Relaxed surfaces of Al2ReW8Si6 (I4mm)

Miller indices refer to the conventional cell with roughly a = 3.2 Å, c = 48.4 Å. A slab's termination, or an adsorbate's site, needn't be the most stable one. Unless it was free, the lattice is the bulk crystal's, which may come from another functional.

A (001) slab (2 Al, 1 Re, 6 Si and 8 W atoms), relaxed in RPBE with the first 8 atoms held:
17
Lattice="3.2038 0 0 0 3.2038 0 0 0 37.6401" pbc="T T F"
Al 0 0 6.199
Re 1.602 1.602 7.567
W 0 0 9.067
W 1.602 1.602 10.753
Si 0 0 12.005
Si 1.602 1.602 13.414
W 0 0 14.686
W 1.602 1.602 16.365
Si 0 0 17.643
Si 1.602 1.602 19.051
W 0 0 20.302
W 1.602 1.602 22.028
Si 0 0 23.27
Si 1.602 1.602 24.697
W 0 0 25.998
W 1.602 1.602 27.581
Al 0 0 28.968

A (001) slab with H added as an adsorbate (8 Al, 1 H, 4 Re, 24 Si and 32 W atoms), relaxed in RPBE with the first 36 atoms held:
69
Lattice="6.4077 0 0 0 6.4077 0 0 0 37.6401" pbc="T T F"
Al 0 0 6.175
Al 3.204 0 6.175
Al 0 3.204 6.175
Al 3.204 3.204 6.175
W 1.602 1.602 7.562
W 4.806 1.602 7.562
W 1.602 4.806 7.562
W 4.806 4.806 7.562
W 0 0 9.145
W 3.204 0 9.145
W 0 3.204 9.145
W 3.204 3.204 9.145
Si 1.602 1.602 10.452
Si 4.806 1.602 10.452
Si 1.602 4.806 10.452
Si 4.806 4.806 10.452
Si 0 0 11.86
Si 3.204 0 11.86
Si 0 3.204 11.86
Si 3.204 3.204 11.86
W 1.602 1.602 13.117
W 4.806 1.602 13.117
W 1.602 4.806 13.117
W 4.806 4.806 13.117
W 0 0 14.839
W 3.204 0 14.839
W 0 3.204 14.839
W 3.204 3.204 14.839
Si 1.602 1.602 16.091
Si 4.806 1.602 16.091
Si 1.602 4.806 16.091
Si 4.806 4.806 16.091
Si 0 0 17.498
Si 3.204 0 17.498
Si 0 3.204 17.498
Si 3.204 3.204 17.498
W 1.602 1.602 18.776
W 4.806 1.602 18.776
W 1.602 4.806 18.776
W 4.806 4.806 18.776
W 3.204 3.204 20.449
W 0 0 20.45
W 3.204 0 20.451
W 0 3.204 20.451
Si 1.602 1.602 21.729
Si 4.806 1.602 21.729
Si 1.602 4.806 21.729
Si 4.806 4.806 21.729
Si 0 0 23.136
Si 3.204 0 23.134
Si 0 3.204 23.134
Si 3.204 3.204 23.133
W 1.602 1.602 24.383
W 4.806 1.602 24.383
W 1.602 4.806 24.383
W 4.806 4.806 24.383
W 0 0 26.108
W 3.204 0 26.083
W 0 3.204 26.083
W 3.204 3.204 26.077
Re 1.592 1.592 27.566
Re 4.815 1.592 27.566
Re 1.592 4.815 27.566
Re 4.815 4.815 27.566
Al 3.204 0 28.945
Al 0 3.204 28.945
Al 3.204 3.204 28.936
Al 0 0 29.226
H 0 0 30.834

A (001) slab with H added as an adsorbate (8 Al, 1 H, 4 Re, 24 Si and 32 W atoms), relaxed in RPBE with the first 32 atoms held:
69
Lattice="6.4077 0 0 0 6.4077 0 0 0 37.6401" pbc="T T F"
Al 0 0 6.199
Al 3.204 0 6.199
Al 0 3.204 6.199
Al 3.204 3.204 6.199
Re 1.602 1.602 7.567
Re 4.806 1.602 7.567
Re 1.602 4.806 7.567
Re 4.806 4.806 7.567
W 0 0 9.067
W 3.204 0 9.067
W 0 3.204 9.067
W 3.204 3.204 9.067
W 1.602 1.602 10.753
W 4.806 1.602 10.753
W 1.602 4.806 10.753
W 4.806 4.806 10.753
Si 0 0 12.005
Si 3.204 0 12.005
Si 0 3.204 12.005
Si 3.204 3.204 12.005
Si 1.602 1.602 13.414
Si 4.806 1.602 13.414
Si 1.602 4.806 13.414
Si 4.806 4.806 13.414
W 0 0 14.686
W 3.204 0 14.686
W 0 3.204 14.686
W 3.204 3.204 14.686
W 1.602 1.602 16.365
W 4.806 1.602 16.365
W 1.602 4.806 16.365
W 4.806 4.806 16.365
Si 0 0 17.642
Si 3.204 0 17.642
Si 0 3.204 17.642
Si 3.204 3.204 17.642
Si 1.602 1.602 19.05
Si 4.806 1.602 19.05
Si 1.602 4.806 19.05
Si 4.806 4.806 19.05
W 0 0 20.305
W 3.204 0 20.304
W 0 3.204 20.304
W 3.204 3.204 20.303
W 1.602 1.602 22.029
W 4.806 1.602 22.029
W 1.602 4.806 22.029
W 4.806 4.806 22.029
Si 0 0 23.269
Si 3.204 0 23.272
Si 0 3.204 23.272
Si 3.204 3.204 23.273
Si 1.607 1.607 24.699
Si 4.801 1.607 24.699
Si 1.607 4.801 24.699
Si 4.801 4.801 24.699
W 0 0 25.988
W 3.204 0 25.993
W 0 3.204 25.993
W 3.204 3.204 25.998
W 1.578 1.578 27.57
W 4.829 1.578 27.57
W 1.578 4.829 27.57
W 4.829 4.829 27.57
Al 3.204 3.204 28.925
Al 3.204 0 28.975
Al 0 3.204 28.975
Al 0 0 29.316
H 0 0 30.928
